Relaxed structures from a DFT study of F on O's site in a stack of amorphous SiO2 between W(110) electrodes with 1.8 more O per nm²

They can include metastable forms and reference structures, such as a clean host or a free molecule. Learned potentials proposed many of the starting structures, and made any amorphous part.

A periodic cell (FO87Si42W80), relaxed in r2SCAN:
210
Lattice="10.3903 0 0 -0.9665 10.9352 0 -0.2517 0.1854 28.5245" pbc="T T T"
W 4.753 1.182 0.044
W 7.153 3.363 0.028
W 4.353 6.761 -0.003
W 1.383 10.141 0.012
W 9.183 10.719 0.047
W 9.846 2.599 0.065
W 1.886 4.628 0.078
W 7.005 6.069 0.093
W 1.553 7.457 0.073
W 9.438 7.981 0.095
W 4.09 9.494 0.076
W 3.544 0.261 2.21
W 0.917 0.9 2.224
W 8.636 1.606 2.186
W 5.987 2.318 2.229
W 3.338 2.973 2.23
W 0.665 3.625 2.224
W 8.414 4.328 2.217
W 5.726 5.024 2.215
W 3.092 5.716 2.216
W 0.44 6.359 2.237
W 8.173 7.039 2.203
W 5.5 7.764 2.227
W 2.852 8.459 2.226
W 0.199 9.11 2.246
W 7.913 9.794 2.194
W 5.262 10.514 2.257
W 9.611 5.355 4.445
W 4.288 6.736 4.449
W 6.716 8.769 4.44
W 7.434 0.579 4.471
W 4.781 1.268 4.479
W 2.128 1.943 4.469
W 9.849 2.618 4.478
W 7.192 3.308 4.456
W 4.521 4.006 4.472
W 1.88 4.671 4.465
W 6.955 6.026 4.468
W 1.647 7.4 4.465
W 9.376 8.096 4.457
W 4.037 9.479 4.473
W 1.394 10.151 4.468
W 9.131 10.832 4.454
W 3.569 0.237 6.728
W 0.908 0.924 6.731
W 8.645 1.615 6.708
W 5.982 2.304 6.74
W 3.344 2.972 6.721
W 0.677 3.637 6.689
W 8.403 4.297 6.732
W 5.762 5.003 6.703
W 3.077 5.703 6.735
W 0.431 6.375 6.694
W 8.172 7.074 6.657
W 5.483 7.746 6.659
W 2.841 8.442 6.697
W 0.219 9.079 6.699
W 7.948 9.818 6.671
W 5.262 10.491 6.719
W 1.871 4.682 8.833
W 9.625 5.345 8.771
W 4.249 6.778 8.787
W 6.721 8.69 8.794
W 9.093 10.735 8.788
W 7.39 0.523 8.946
W 4.773 1.242 8.925
W 2.046 1.963 8.892
W 6.952 6.052 8.859
W 9.37 8.063 8.89
W 4.098 9.386 8.94
W 1.432 10.113 8.894
W 7.221 3.257 8.973
W 9.837 2.623 9.057
W 4.516 3.971 9.156
W 1.627 7.452 9.169
O 3.168 0.69 10.055
O 6.39 4.617 10.377
O 0.779 2.089 10.63
O 8.46 2.769 10.679
Si 6.057 9.897 10.892
Si 7.568 7.776 10.974
O 4.102 3.798 11.082
O 1.43 7.444 11.105
F 1.727 4.78 11.201
O 9.241 7.639 11.251
O 4.403 9.63 11.353
Si 6.922 5.6 11.645
O 6.922 8.938 11.998
Si 2.914 4.114 12.08
Si 0.87 2.122 12.249
Si 0.22 7.647 12.153
Si 8.513 3.185 12.26
O 8.067 4.737 12.407
O 5.676 5.911 12.612
O 2.253 2.807 12.729
O -0.369 3.002 12.791
O 0.22 9.088 12.846
Si 3.884 10.161 12.813
O 2.34 10.582 12.829
O 0.842 0.668 12.916
O 5.739 0.533 13.076
O 7.555 2.305 13.193
O 3.277 5.158 13.244
O 0.277 6.594 13.41
Si 0.853 10.432 13.421
Si 4.747 5.486 13.846
O 4.225 9.096 13.969
Si 6.82 1.174 14.061
O 5.345 4.188 14.554
O 6.882 10.996 14.64
O 2.213 7.717 14.794
O 4.632 6.671 14.91
Si 0.777 6.988 14.916
O 0.872 10.392 15.04
Si 3.767 8.02 15.063
O 6.044 1.824 15.332
O -0.247 8.042 15.585
Si 5.901 3.362 15.808
O 0.917 5.768 15.944
Si 8.538 0.123 16.107
Si -0.024 9.555 16.107
O 7.404 3.889 16.157
O 8.911 10.203 16.207
O 8.88 1.666 16.379
O 4.038 8.554 16.555
Si 8.576 3.114 16.979
O 4.878 3.478 17.047
O -0.395 3.844 16.953
Si 0.855 4.81 17.23
O 6.572 10.491 17.226
O 2.298 4.089 17.303
O 0.729 9.549 17.528
O 5.189 0.416 18.1
Si 3.609 3.535 18.056
Si 4.154 8.069 18.094
O 4.816 6.598 18.191
O 7.989 2.965 18.471
Si 5.594 10.563 18.478
O 3.23 2.07 18.607
O 0.567 5.499 18.676
O 2.653 8.122 18.721
O 5.156 9.059 18.893
Si 1.46 9.217 18.924
Si 4.077 0.848 19.21
O 4.065 4.424 19.337
O 6.643 5.052 19.474
Si 5.131 5.637 19.466
O 2.103 10.572 19.526
O 7.243 0.364 19.752
Si 7.685 3.843 19.787
O 0.372 8.671 19.982
Si 0.192 5.047 20.194
O 9.089 4.438 20.294
O 4.911 1.273 20.536
O 1.296 3.97 20.725
O 4.866 6.504 20.794
Si 6.496 1.288 20.869
O 7.047 2.814 20.858
O 0.21 6.324 21.16
Si 0.217 7.911 21.404
O 4.098 8.753 22.01
Si 5.064 7.441 22.089
O 9.223 8.351 22.111
Si 1.9 3.616 22.189
O 6.638 7.774 22.247
O 6.757 0.647 22.323
O 2.806 2.27 22.278
O 1.495 8.214 22.338
O 2.334 10.668 22.57
O 2.829 4.83 22.689
Si 2.732 9.131 22.814
O 9.227 1.41 22.861
Si 7.909 8.383 23.046
O 0.626 3.386 23.177
Si 7.989 0.467 23.339
Si 2.793 1.045 23.354
O 4.573 6.641 23.392
O 7.525 9.889 23.442
O 1.23 0.908 23.825
Si 0.04 2.008 23.785
Si 3.764 5.349 23.888
O 4.877 4.266 24.35
O 8.234 7.591 24.425
O 2.963 8.862 24.39
O 3.725 1.229 24.673
O 7.529 0.955 24.823
O 7.357 3.57 24.942
O 2.839 5.724 25.14
O 9.724 2.346 25.213
Si 6.066 4.413 25.428
Si 8.136 2.283 25.513
O 6.531 5.965 25.565
Si 7.892 6.824 25.794
Si 2.564 8.828 25.936
Si 3.38 0.995 26.283
O 1.577 7.568 26.321
O 1.817 10.256 26.3
O 1.928 1.814 26.433
O 9.101 5.904 26.355
Si 2.224 5.961 26.624
O 3.908 8.547 26.838
O 5.577 3.853 26.867
O 7.553 7.836 27.078
O 7.957 2.286 27.153
O 7.315 10.548 27.37
W 9.417 5.475 28.247
W 1.808 2.128 28.306
W 7.106 0.779 28.518
W 4.278 4.29 28.5
W 6.476 9.041 28.507

A periodic cell (FO87Si42W80), relaxed in r2SCAN:
210
Lattice="10.3903 0 0 -0.9665 10.9352 0 -0.2517 0.1854 28.5245" pbc="T T T"
W 4.765 1.212 0.038
W 7.165 3.402 0.027
W 1.385 10.176 0.008
W 9.189 10.751 0.042
W 9.857 2.633 0.067
W 1.893 4.658 0.077
W 7.014 6.105 0.089
W 1.557 7.487 0.073
W 9.438 8.019 0.086
W 4.099 9.525 0.064
W 3.552 0.298 2.202
W 0.919 0.94 2.22
W 8.643 1.642 2.187
W 5.991 2.361 2.222
W 3.342 3.009 2.217
W 0.669 3.666 2.221
W 8.422 4.368 2.217
W 5.733 5.064 2.212
W 3.102 5.753 2.215
W 0.447 6.403 2.234
W 8.179 7.08 2.198
W 5.503 7.808 2.221
W 2.861 8.499 2.22
W 0.205 9.152 2.242
W 7.923 9.829 2.191
W 5.27 10.554 2.252
W 9.613 5.397 4.441
W 4.295 6.779 4.449
W 6.724 8.814 4.437
W 7.438 0.621 4.463
W 4.782 1.308 4.468
W 2.132 1.979 4.458
W 9.851 2.659 4.479
W 7.198 3.344 4.454
W 4.527 4.045 4.47
W 1.883 4.713 4.457
W 6.955 6.08 4.455
W 1.648 7.446 4.46
W 9.381 8.141 4.455
W 4.048 9.518 4.474
W 1.402 10.192 4.458
W 9.134 10.878 4.466
W 8.184 7.122 6.65
W 3.591 0.273 6.724
W 0.921 0.955 6.739
W 6.002 2.323 6.738
W 3.336 3.015 6.701
W 0.672 3.686 6.667
W 8.399 4.384 6.711
W 5.753 5.036 6.679
W 3.066 5.759 6.728
W 0.438 6.41 6.687
W 5.5 7.777 6.676
W 2.848 8.481 6.69
W 0.232 9.13 6.708
W 7.949 9.883 6.67
W 5.285 10.537 6.714
W 8.65 1.667 6.751
W 1.845 4.73 8.834
W 9.634 5.365 8.818
W 4.32 6.81 8.785
W 9.393 8.144 8.818
W 6.765 8.828 8.778
W 4.745 1.229 8.902
W 2.062 2.009 8.873
W 9.789 2.678 8.944
W 6.997 6.095 8.938
W 4.12 9.419 8.935
W 1.481 10.097 8.892
W 9.174 10.771 8.894
W 7.108 3.343 8.951
W 4.531 4.055 8.964
W 7.421 0.553 9.096
W 1.613 7.468 9.25
O 3.122 0.736 10.043
O 0.482 1.471 10.368
O 8.224 2.31 10.457
O 3.166 4.576 10.54
O 5.76 3.6 10.626
Si 7.632 7.616 10.875
Si 6.029 9.779 10.941
Si 6.53 5.025 11.155
O 1.289 7.472 11.158
O 4.381 9.577 11.359
O 9.049 7.204 11.62
F 1.038 4.931 11.868
O 6.838 8.665 11.918
Si 0.738 1.887 11.963
Si 8.318 2.877 12.043
Si 2.465 4.26 11.953
O 2.135 2.686 12.103
O 7.766 4.377 12.075
O 5.553 5.705 12.299
Si 0.096 7.535 12.275
O 9.888 2.801 12.406
O 2.213 10.368 12.689
O -0.024 9.037 12.844
Si 3.776 10.054 12.8
O 0.823 0.625 12.926
O 7.562 1.968 13.115
O 5.528 0.454 13.201
O 3.263 4.823 13.217
Si 0.763 10.315 13.38
Si 4.759 5.313 13.637
O 0.351 6.604 13.579
O 4.11 8.963 13.918
Si 6.719 1.026 14.103
O 5.492 4.132 14.43
O 4.648 6.537 14.666
O 6.712 10.811 14.735
Si 3.837 7.867 15.045
O 0.903 10.283 14.992
Si 0.795 6.926 15.092
O 2.263 7.58 15.09
O 6.056 1.809 15.354
Si 5.942 3.369 15.761
O -0.214 7.988 15.764
O 0.805 5.621 16.004
Si -0.007 9.545 16.122
O 8.933 10.205 16.095
Si 7.538 10.967 16.125
O 7.438 3.87 16.181
O 8.784 1.596 16.34
O 4.323 8.4 16.487
Si 8.553 3.026 17.013
O 4.87 3.536 16.959
O -0.371 3.658 17.091
Si 0.833 4.697 17.305
O 2.3 4.036 17.361
O 6.711 10.371 17.362
O 0.719 9.669 17.553
Si 3.654 3.49 18.033
Si 4.228 7.995 18.049
O 5.292 0.341 18.121
O 4.831 6.507 18.221
O 3.325 1.993 18.53
O 7.93 2.874 18.494
O 2.676 8.116 18.536
Si 5.666 10.464 18.557
O 0.549 5.457 18.711
O 5.18 8.965 18.931
Si 1.506 9.202 18.881
Si 4.151 0.791 19.195
O 4.119 4.324 19.35
O 6.671 5 19.531
Si 5.151 5.564 19.502
O 2.19 10.511 19.535
Si 7.691 3.768 19.817
O 7.271 0.26 19.856
O 0.449 8.603 19.947
Si 0.185 5.006 20.227
O 9.107 4.345 20.311
O 4.937 1.243 20.54
O 1.319 3.957 20.744
O 4.866 6.443 20.821
Si 6.508 1.232 20.921
O 7.072 2.75 20.906
O 0.174 6.293 21.183
Si 0.224 7.887 21.383
O 4.081 8.726 21.986
Si 5.065 7.426 22.083
O 9.221 8.364 22.06
Si 1.921 3.61 22.208
O 6.635 7.788 22.227
O 2.827 2.266 22.288
O 1.483 8.194 22.343
O 6.736 0.623 22.394
O 2.326 10.655 22.56
O 2.842 4.832 22.703
Si 2.724 9.117 22.802
O 9.226 1.407 22.884
Si 7.919 8.383 23.019
O 0.642 3.38 23.189
Si 7.998 0.456 23.376
Si 2.802 1.033 23.353
O 4.589 6.651 23.407
O 7.548 9.882 23.455
O 1.238 0.903 23.829
Si 0.05 2.005 23.795
Si 3.774 5.36 23.899
O 4.884 4.274 24.36
O 8.252 7.577 24.391
O 2.964 8.868 24.38
O 3.741 1.218 24.666
O 7.554 0.949 24.863
O 7.364 3.571 24.94
O 2.845 5.743 25.145
O 9.74 2.357 25.224
Si 6.079 4.424 25.429
Si 8.153 2.295 25.524
O 6.548 5.974 25.562
Si 7.903 6.844 25.779
Si 2.564 8.848 25.926
Si 3.393 1.012 26.278
O 9.116 5.93 26.346
O 1.573 7.593 26.314
O 1.822 10.276 26.299
O 1.952 1.847 26.429
Si 2.216 5.989 26.619
O 3.905 8.57 26.831
O 5.585 3.872 26.87
O 7.563 7.868 27.054
O 7.973 2.325 27.162
O 7.32 10.587 27.367
W 9.422 5.514 28.236
W 1.818 2.166 28.307
W 7.114 0.816 28.52
W 4.286 4.331 28.493
W 4.104 6.976 28.515
W 6.483 9.076 28.501

A periodic cell (FO87Si42W80), relaxed in r2SCAN:
210
Lattice="10.3903 0 0 -0.9665 10.9352 0 -0.2517 0.1854 28.5245" pbc="T T T"
W 7.382 0.642 0
W 4.781 1.223 0.038
W 7.186 3.41 0.036
W 4.371 6.803 -0.003
W 1.401 10.187 0.013
W 9.204 10.762 0.05
W 9.871 2.642 0.075
W 1.911 4.67 0.085
W 7.03 6.118 0.094
W 1.573 7.499 0.083
W 9.453 8.031 0.092
W 4.116 9.536 0.068
W 3.571 0.313 2.207
W 0.939 0.954 2.226
W 8.665 1.655 2.197
W 6.008 2.373 2.228
W 3.36 3.022 2.224
W 0.688 3.681 2.228
W 8.44 4.382 2.222
W 5.751 5.076 2.217
W 3.12 5.767 2.223
W 0.466 6.418 2.241
W 8.199 7.092 2.204
W 5.521 7.821 2.228
W 2.881 8.515 2.225
W 7.941 9.845 2.197
W 0.224 9.168 2.251
W 5.287 10.567 2.261
W 6.745 8.83 4.448
W 7.459 0.634 4.471
W 4.801 1.324 4.478
W 2.153 1.997 4.469
W 9.868 2.676 4.483
W 7.221 3.358 4.457
W 4.547 4.059 4.475
W 1.903 4.727 4.468
W 9.636 5.412 4.452
W 6.976 6.093 4.458
W 4.314 6.798 4.45
W 1.67 7.463 4.466
W 9.4 8.161 4.46
W 4.067 9.536 4.482
W 1.425 10.208 4.466
W 9.157 10.895 4.48
W 3.611 0.291 6.742
W 0.944 0.966 6.74
W 6.028 2.336 6.749
W 3.363 3.026 6.726
W 0.709 3.701 6.698
W 8.421 4.396 6.713
W 5.779 5.059 6.669
W 3.087 5.779 6.733
W 0.451 6.441 6.684
W 8.202 7.142 6.653
W 5.519 7.794 6.674
W 2.872 8.499 6.702
W 0.257 9.151 6.715
W 7.972 9.897 6.683
W 5.312 10.548 6.715
W 8.675 1.687 6.763
W 1.834 4.766 8.812
W 9.631 5.382 8.816
W 4.332 6.783 8.822
W 9.424 8.164 8.823
W 6.763 8.827 8.791
W 4.823 1.189 8.907
W 4.57 4.089 8.947
W 7.005 6.103 8.925
W 4.139 9.429 8.942
W 1.507 10.139 8.916
W 9.231 10.807 8.869
W 2.117 2.032 8.955
W 9.821 2.689 8.96
W 7.122 3.357 8.955
W 7.452 0.556 9.113
W 1.648 7.456 9.249
O 3.209 0.761 10.091
O 0.526 1.549 10.439
O 2.946 3.758 10.38
O 8.233 2.299 10.454
O 5.764 3.639 10.645
Si 7.631 7.628 10.869
Si 6.058 9.769 10.959
Si 6.583 5.046 11.15
O 1.303 7.397 11.161
O 4.4 9.585 11.36
O 9.06 7.158 11.564
F 1.091 4.788 11.729
Si 2.441 3.989 11.923
O 6.869 8.662 11.95
Si 0.653 1.775 12.082
Si 8.268 2.842 12.051
O 7.819 4.373 12.054
O 5.678 5.753 12.337
Si 0.103 7.411 12.265
O 2.026 2.539 12.467
O 9.798 2.676 12.527
O 2.162 10.281 12.664
Si 3.736 10.007 12.792
O 0.682 0.411 12.888
O 3.372 4.763 12.939
O -0.008 8.867 12.925
O 7.39 1.977 13.062
O 5.411 0.422 13.266
Si 0.727 10.197 13.384
O 0.32 6.428 13.548
Si 4.781 5.273 13.572
O 4.099 8.888 13.874
Si 6.639 1.012 14.101
O 5.448 4.081 14.408
O 4.516 6.439 14.635
O 6.69 10.824 14.688
Si 0.74 6.866 15.048
O 2.179 7.584 15
Si 3.764 7.807 14.998
O 0.875 10.234 14.996
O 6.024 1.784 15.382
O -0.289 7.929 15.692
Si 5.907 3.351 15.758
O 0.823 5.612 16.023
Si -0.059 9.476 16.095
O 8.892 10.165 16.062
Si 7.513 10.958 16.083
O 7.408 3.853 16.163
O 8.781 1.583 16.311
O 4.256 8.319 16.445
Si 8.531 3.009 16.989
O 4.84 3.533 16.957
O -0.401 3.659 17.074
Si 0.81 4.681 17.318
O 6.669 10.368 17.313
O 2.272 4.012 17.391
O 0.653 9.56 17.535
Si 3.635 3.472 18.046
Si 4.196 7.947 18.017
O 5.257 0.315 18.097
O 4.814 6.468 18.211
O 3.308 1.974 18.537
O 7.911 2.847 18.471
O 2.651 8.068 18.524
Si 5.635 10.438 18.517
O 0.513 5.437 18.723
O 5.156 8.933 18.871
Si 1.471 9.145 18.861
Si 4.12 0.751 19.179
O 4.112 4.3 19.364
O 6.665 4.974 19.522
Si 5.146 5.541 19.501
O 2.144 10.475 19.485
O 7.244 0.216 19.825
Si 7.672 3.729 19.802
O 0.436 8.555 19.952
Si 0.158 4.976 20.239
O 9.09 4.289 20.315
O 4.91 1.17 20.533
O 1.31 3.943 20.749
O 4.876 6.432 20.814
Si 6.485 1.182 20.899
O 7.034 2.706 20.875
O 0.13 6.26 21.201
Si 0.208 7.855 21.394
O 4.065 8.707 21.979
Si 5.06 7.415 22.08
O 9.213 8.358 22.066
Si 1.919 3.592 22.209
O 6.625 7.792 22.234
O 2.816 2.242 22.281
O 1.474 8.156 22.349
O 6.736 0.589 22.375
O 2.3 10.628 22.554
O 2.848 4.807 22.705
Si 2.709 9.093 22.8
O 9.218 1.404 22.879
Si 7.913 8.382 23.026
O 0.642 3.368 23.193
Si 2.791 1.011 23.349
Si 7.99 0.451 23.372
O 4.585 6.637 23.403
O 7.55 9.881 23.469
O 1.228 0.887 23.832
Si 0.044 1.994 23.794
Si 3.772 5.348 23.902
O 4.885 4.273 24.378
O 8.252 7.575 24.395
O 2.962 8.86 24.38
O 3.737 1.203 24.655
O 7.538 0.958 24.852
O 7.37 3.579 24.946
O 2.835 5.74 25.141
O 9.737 2.344 25.224
Si 6.086 4.43 25.44
Si 8.149 2.295 25.524
O 6.553 5.981 25.575
Si 7.912 6.849 25.788
Si 2.573 8.853 25.929
Si 3.402 1.014 26.275
O 1.584 7.598 26.322
O 1.83 10.28 26.303
O 1.967 1.855 26.432
O 9.127 5.936 26.351
Si 2.221 5.994 26.621
O 3.916 8.582 26.833
O 5.6 3.879 26.884
O 7.577 7.877 27.061
O 7.981 2.33 27.163
O 7.335 10.599 27.372
W 9.441 5.526 28.242
W 1.833 2.177 28.311
W 4.301 4.343 28.503
W 6.501 9.089 28.509

A periodic cell (FO87Si42W80), relaxed in r2SCAN:
210
Lattice="10.3903 0 0 -0.9665 10.9352 0 -0.2517 0.1854 28.5245" pbc="T T T"
W 7.4 0.652 0.011
W 4.794 1.227 0.042
W 7.202 3.419 0.044
W 4.387 6.809 0.014
W 6.766 8.909 -0.002
W 1.413 10.192 0.024
W 9.884 2.646 0.087
W 1.926 4.677 0.094
W 7.049 6.129 0.114
W 1.588 7.505 0.099
W 9.469 8.035 0.11
W 4.131 9.542 0.082
W 9.216 10.768 0.065
W 3.588 0.321 2.215
W 0.957 0.961 2.24
W 8.681 1.663 2.208
W 6.028 2.378 2.238
W 3.377 3.031 2.234
W 0.705 3.688 2.24
W 8.458 4.392 2.237
W 5.77 5.083 2.235
W 3.136 5.776 2.24
W 8.215 7.102 2.224
W 5.539 7.827 2.245
W 2.895 8.523 2.24
W 7.957 9.852 2.213
W 0.482 6.424 2.256
W 0.24 9.174 2.267
W 5.305 10.572 2.274
W 7.482 0.639 4.488
W 4.816 1.331 4.485
W 2.172 2.002 4.481
W 9.885 2.685 4.495
W 7.238 3.366 4.469
W 4.569 4.065 4.485
W 1.923 4.738 4.487
W 9.654 5.422 4.472
W 6.999 6.099 4.482
W 4.336 6.805 4.469
W 1.686 7.471 4.486
W 9.417 8.164 4.488
W 6.767 8.834 4.469
W 4.085 9.542 4.493
W 1.44 10.211 4.482
W 9.172 10.902 4.492
W 3.634 0.299 6.747
W 0.959 0.971 6.75
W 3.385 3.029 6.743
W 0.735 3.711 6.706
W 8.454 4.408 6.741
W 5.804 5.072 6.69
W 3.126 5.771 6.738
W 0.472 6.459 6.733
W 8.232 7.155 6.698
W 5.548 7.804 6.697
W 2.893 8.497 6.719
W 0.261 9.169 6.738
W 7.992 9.886 6.718
W 5.328 10.551 6.723
W 8.701 1.692 6.77
W 6.048 2.349 6.754
W 1.876 4.749 8.846
W 9.656 5.348 8.841
W 6.813 8.842 8.822
W 4.843 1.194 8.911
W 4.338 6.783 8.852
W 4.144 9.428 8.947
W 1.533 10.162 8.922
W 9.27 10.801 8.906
W 2.121 2.026 8.962
W 9.842 2.697 8.975
W 7.131 3.356 8.961
W 4.594 4.093 8.957
W 7.027 6.108 8.958
W 1.693 7.446 9.032
W 9.474 8.207 8.982
W 7.462 0.572 9.1
O 3.236 0.778 10.098
O 8.234 2.279 10.448
O 2.993 3.705 10.388
O 0.517 1.534 10.469
O 5.758 3.622 10.647
O 0.367 7.392 10.72
Si 5.927 9.893 10.929
Si 7.518 7.606 10.974
Si 6.581 5.024 11.157
O 4.282 9.689 11.338
F 1.234 4.905 11.675
Si 2.495 3.984 11.927
O 6.664 8.739 11.881
Si 0.618 1.8 12.107
Si 8.229 2.791 12.057
O 7.746 4.306 12.106
O 8.575 7.062 12.113
Si -0.251 7.409 12.243
O 5.664 5.783 12.304
O 1.984 2.574 12.482
O 9.767 2.716 12.53
O 2.052 10.324 12.606
O -0.134 8.909 12.801
Si 3.613 10.017 12.79
O 0.61 0.463 12.963
O 7.38 1.835 13.014
O 3.44 4.686 12.983
Si 0.63 10.188 13.345
O 5.317 0.376 13.369
O 0.388 6.498 13.439
Si 4.832 5.286 13.577
O 3.867 8.815 13.812
Si 6.6 0.965 14.121
O 5.589 4.143 14.398
O 4.548 6.457 14.625
O 6.611 10.755 14.73
O 0.852 10.116 14.947
Si 0.696 6.779 15.005
Si 3.715 7.77 15.012
O 2.17 7.393 15.182
O 6.049 1.82 15.373
O -0.337 7.848 15.636
Si 5.992 3.388 15.75
O 0.608 5.456 15.9
O 8.863 10.092 15.998
Si -0.097 9.389 16.054
Si 7.493 10.895 16.087
O 7.506 3.837 16.168
O 8.773 1.519 16.298
O 4.254 8.356 16.419
O 4.905 3.603 16.926
Si 8.574 2.936 17.009
O -0.32 3.486 17.167
O 2.325 4.093 17.285
Si 0.803 4.631 17.261
O 6.71 10.323 17.363
O 0.603 9.489 17.497
Si 3.666 3.525 17.976
Si 4.184 7.969 17.994
O 5.293 0.349 18.061
O 4.825 6.499 18.185
O 3.334 2.017 18.439
O 7.895 2.8 18.469
O 2.638 8.075 18.501
Si 5.638 10.444 18.53
O 0.521 5.422 18.655
Si 1.457 9.155 18.825
O 5.115 8.955 18.879
Si 4.124 0.79 19.107
O 4.105 4.33 19.319
O 2.128 10.52 19.373
O 6.664 4.972 19.479
Si 5.151 5.559 19.468
O 7.226 0.218 19.849
Si 7.666 3.724 19.777
O 0.449 8.608 19.962
Si 0.161 4.981 20.181
O 9.092 4.29 20.262
O 4.884 1.198 20.486
O 1.311 3.958 20.721
O 4.882 6.435 20.793
Si 6.453 1.204 20.895
O 7.015 2.725 20.867
O 0.126 6.278 21.127
Si 0.207 7.864 21.38
O 4.061 8.697 21.981
Si 5.056 7.403 22.072
O 9.21 8.35 22.066
Si 1.902 3.586 22.184
O 6.624 7.767 22.237
O 2.794 2.23 22.258
O 6.687 0.625 22.381
O 1.47 8.137 22.352
O 2.285 10.614 22.544
O 2.834 4.787 22.71
Si 2.702 9.081 22.802
O 9.188 1.403 22.863
Si 7.904 8.382 23.022
O 0.615 3.359 23.154
Si 2.771 1.003 23.333
Si 7.956 0.459 23.36
O 4.571 6.617 23.387
O 7.512 9.885 23.43
O 1.207 0.883 23.813
Si 0.022 1.989 23.77
Si 3.759 5.336 23.903
O 4.875 4.27 24.395
O 8.248 7.604 24.408
O 2.959 8.861 24.383
O 3.715 1.199 24.641
O 7.53 0.954 24.853
O 7.363 3.576 24.947
O 2.826 5.742 25.141
O 9.73 2.342 25.206
Si 6.086 4.434 25.445
Si 8.146 2.291 25.523
O 6.559 5.984 25.563
Si 7.911 6.858 25.793
Si 2.58 8.856 25.937
Si 3.406 1.018 26.268
O 1.589 7.602 26.334
O 1.836 10.282 26.311
O 1.971 1.859 26.438
O 9.131 5.95 26.358
Si 2.208 5.993 26.619
O 3.922 8.586 26.842
O 5.613 3.891 26.898
O 7.576 7.875 27.075
O 7.991 2.334 27.165
O 7.349 10.601 27.384
W 9.456 5.533 28.249
W 1.844 2.184 28.314
W 4.319 4.352 28.521
